Relaxed surfaces of SbKNa4Cs2Te2 (I4/mmm)

Miller indices refer to the conventional cell with roughly a = 5.2 Å, c = 24.2 Å. A slab's termination, or an adsorbate's site, needn't be the most stable one. Unless it was free, the lattice is the bulk crystal's, which may come from another functional.

A (001) slab (2 Cs, 1 K, 4 Na, 1 Sb and 2 Te atoms), relaxed in r2SCAN+rVV10:
10
Lattice="5.2053 0 0 0 5.2053 0 0 0 25.8607" pbc="T T F"
Cs 0 0 7.965
Te 2.603 2.603 9.174
Na 2.603 0 10.937
Na 0 2.603 10.937
Sb 0 0 12.93
K 2.603 2.603 12.93
Na 2.603 0 14.924
Na 0 2.603 14.924
Te 2.603 2.603 16.686
Cs 0 0 17.895

A (001) slab (4 Cs, 2 K, 8 Na, 2 Sb and 4 Te atoms), relaxed in r2SCAN+rVV10 with the first 12 atoms held:
20
Lattice="5.2053 0 0 0 5.2053 0 0 0 37.9773" pbc="T T F"
Sb 0 0 12.93
K 2.603 2.603 12.93
Na 2.603 0 14.843
Na 0 2.603 14.843
Te 2.603 2.603 16.535
Cs 0 0 17.671
Cs 2.603 2.603 20.307
Te 0 0 21.442
Na 2.603 0 23.134
Na 0 2.603 23.134
K 0 0 25.047
Sb 2.603 2.603 25.047
Cs 0 0 7.965
Te 2.603 2.603 9.165
Na 2.603 0 10.929
Na 0 2.603 10.929
Na 2.603 0 27.048
Na 0 2.603 27.048
Te 0 0 28.812
Cs 2.603 2.603 30.012
